Relaxed crystal structures

Mg3Zr (P-3m1), relaxed in r2SCAN:
{"group": "P-3m1", "cell": {"a": 3.217, "c": 20.503}, "sites": [["Zr", "2d", "1/3", "2/3", 0.0607], ["Mg", "2d", "1/3", "2/3", 0.3146], ["Mg", "2d", "1/3", "2/3", 0.5616], ["Mg", "2d", "1/3", "2/3", 0.8105]]}

Mg6Zr2H (P3m1), relaxed in r2SCAN:
{"group": "P3m1", "cell": {"a": 3.202, "c": 20.939}, "sites": [["Zr", "1b", "1/3", "2/3", 0.064], ["Zr", "1c", "2/3", "1/3", 0.9258], ["Mg", "1b", "1/3", "2/3", 0.3138], ["Mg", "1c", "2/3", "1/3", 0.6784], ["Mg", "1b", "1/3", "2/3", 0.5568], ["Mg", "1c", "2/3", "1/3", 0.4357], ["Mg", "1b", "1/3", "2/3", 0.8016], ["Mg", "1c", "2/3", "1/3", 0.1907], ["H", "1b", "1/3", "2/3", 0.9664]]}

ScMg3 (P4/nmm), relaxed in r2SCAN:
{"group": "P4/nmm", "origin": 2, "cell": {"a": 3.386, "c": 16.049}, "sites": [["Sc", "2c", 0.25, 0.25, 0.0665], ["Mg", "2c", 0.25, 0.25, 0.316], ["Mg", "2c", 0.25, 0.25, 0.5616], ["Mg", "2c", 0.25, 0.25, 0.8031]]}

LuMg3 (P4/nmm), relaxed in r2SCAN:
{"group": "P4/nmm", "origin": 2, "cell": {"a": 3.449, "c": 16.207}, "sites": [["Lu", "2c", 0.25, 0.25, 0.0726], ["Mg", "2c", 0.25, 0.25, 0.3241], ["Mg", "2c", 0.25, 0.25, 0.5588], ["Mg", "2c", 0.25, 0.25, 0.7907]]}
